Relaxed structures: P-3m1 ThCu2P2(0001) on R3m InSe(0001)

1 cell of ThCu2P2(0001) on 1 of InSe(0001), with [1-210] along [1-210]; the film is strained by +0.6% and +0.6% in the plane and −0.2% along its normal. The learned potential PET-MAD placed the film on the substrate, for up to three pairs of terminations. DFT then relaxed up to 6 Å on each side of the interface, with the rest of the substrate held and the rest of the film rigid, and the same atoms of each slab alone.

The interface (8 Cu, 6 In, 8 P, 6 Se and 4 Th atoms), relaxed in r2SCAN+rVV10:
32
Lattice="4.022 0 0 -2.011 3.4832 0 0 0 61.44" pbc="T T F"
Se 0.005 0.006 6.597
In 0.005 2.328 7.87
In 0 2.322 10.665
Se 0 0 11.936
Se 0 2.322 15.04
In 2.011 1.161 16.31
In 2.011 1.161 19.098
Se 0 2.322 20.368
Se 2.011 1.161 23.473
In -2.01 3.482 24.734
In -1.99 3.479 27.525
Se 2.033 1.158 28.801
Cu 2.046 1.179 31.321
P 0.035 2.342 31.767
Th 0.035 0.022 33.503
P 2.047 1.19 35.245
Cu 0.036 2.361 35.853
Cu 2.057 1.12 37.613
P 0.046 2.281 38.23
Th -1.965 3.443 39.963
P 2.057 1.12 41.696
Cu 0.046 2.281 42.313
Cu 2.057 1.12 44.072
P 0.046 2.281 44.689
Th -1.965 3.443 46.422
P 2.057 1.12 48.156
Cu 0.046 2.281 48.773
Cu 2.057 1.12 50.531
P 0.045 2.28 51.171
Th -1.967 3.438 52.888
P 2.055 1.117 54.66
Cu 0.045 2.278 54.874

The strained slab of P-3m1 ThCu2P2(0001) alone (8 Cu, 8 P and 4 Th atoms), relaxed in r2SCAN+rVV10:
20
Lattice="4.022 0 0 -2.011 3.4832 0 0 0 38.4" pbc="T T F"
Cu 2.052 1.186 7.475
P 0.041 2.349 7.743
Th 0.041 0.027 9.52
P 2.052 1.176 11.259
Cu 0.041 2.326 11.86
Cu 2.057 1.507 13.606
P 0.046 2.668 14.223
Th 0.046 0.346 15.956
P 2.057 1.507 17.689
Cu 0.046 2.668 18.306
Cu 2.057 1.507 20.065
P 0.046 2.668 20.682
Th 0.046 0.346 22.415
P 2.057 1.507 24.149
Cu 0.046 2.668 24.766
Cu 2.057 1.507 26.524
P 0.045 2.667 27.164
Th 0.044 0.342 28.881
P 2.055 1.504 30.653
Cu 0.045 2.665 30.867
